Computed properties of NaAgZn2F6 (P4/mmm)

This crystal was modelled from KAgZn2F6 (P4/mmm; itself a constructed crystal) by replacing K by Na.

HSE06: hybrid DFT (VASP), gave the structure
r2SCAN: meta-GGA DFT (VASP), relaxed for itself
PET-MAD-S 1.6: machine-learned potential, relaxed for itself
rSCAN: meta-GGA DFT (GPAW), at the HSE06 geometry

Computing times, on virtual CPUs of a shared AMD EPYC server
Method | k-points | One run
HSE06 (VASP) | 4×4×2 | not given
r2SCAN (VASP) | 7×7×4 | not given
rSCAN (GPAW) | 7×7×4 | 7.2 min on 2 CPUs
HSE06+BSE (VASP) | 6×6×3 | not given
PET-MAD-S 1.6 | n/a | under 1 s on 1 CPU
One run is the wall time to compute the 10-atom cell from scratch, at fixed geometry with those k-points, plus any analysis of its bands, orbitals and charges, which differs between methods. Semilocal runs correct the energies, forces and stresses of HSE06 (VASP) for a coarse k-mesh, and a single run's time leaves them out. The time of a method with +BSE in its name includes its semilocal bands and screening, but not the run whose gap it borrows.

A machine-learned potential finds that this structure, once disturbed, distorts and gains at least 53 meV per atom. The HSE06 k-mesh is coarse, which can put its gap about 0.05 eV off.

{"space_group": "P4/mmm (No. 123)", "abc_angstrom": [4.025, 4.025, 8.056], "angles": [90, 90, 90], "sites": [["F", "1c", 0.5, 0.5, 0], ["F", "1d", 0.5, 0.5, 0.5], ["F", "4i", 0, 0.5, 0.2463], ["Na", "1a", 0, 0, 0], ["Zn", "2h", 0.5, 0.5, 0.2494], ["Ag", "1b", 0, 0, 0.5]]}

Zn has 6 F at 2.01 to 2.02 Å.

Property | HSE06 | r2SCAN | PET-MAD-S 1.6 | rSCAN
Band gap (eV) | 4.37 | 2.61 | n/a | 2.65
Formation energy (eV/atom) | −2.251 | −2.353 | −2.367 | n/a
Volume per atom (Å³) | 13.05 | 12.67 | 12.60 | n/a
Bulk modulus (GPa) | n/a | n/a | 90 | n/a
Harmonic-mean electron mass (m_e) | 0.538 | 0.544 | n/a | n/a

In HSE06 the gap is indirect; the valence edge is mainly F p and Zn d; the conduction edge is mainly Ag s and Zn s. Excitons were added by the Bethe-Salpeter equation (HSE06+BSE, in VASP), on r2SCAN bands moved rigidly to the gap of HSE06. In tests, such excitons' binding energies lay 10 to 90% above those of published calculations. The ions are held still. In a polar crystal their screening weakens the real binding, at times severalfold if it is well under 1 eV. In HSE06+BSE, the lowest direct exciton's binding energy is 2.45 eV. The binding energy counts from the smallest direct gap, and that exciton is dark or weak.

At 0 K, PET-MAD-S 1.6 finds it unstable, with imaginary vibration at the zone centre (down to 87i cm⁻¹).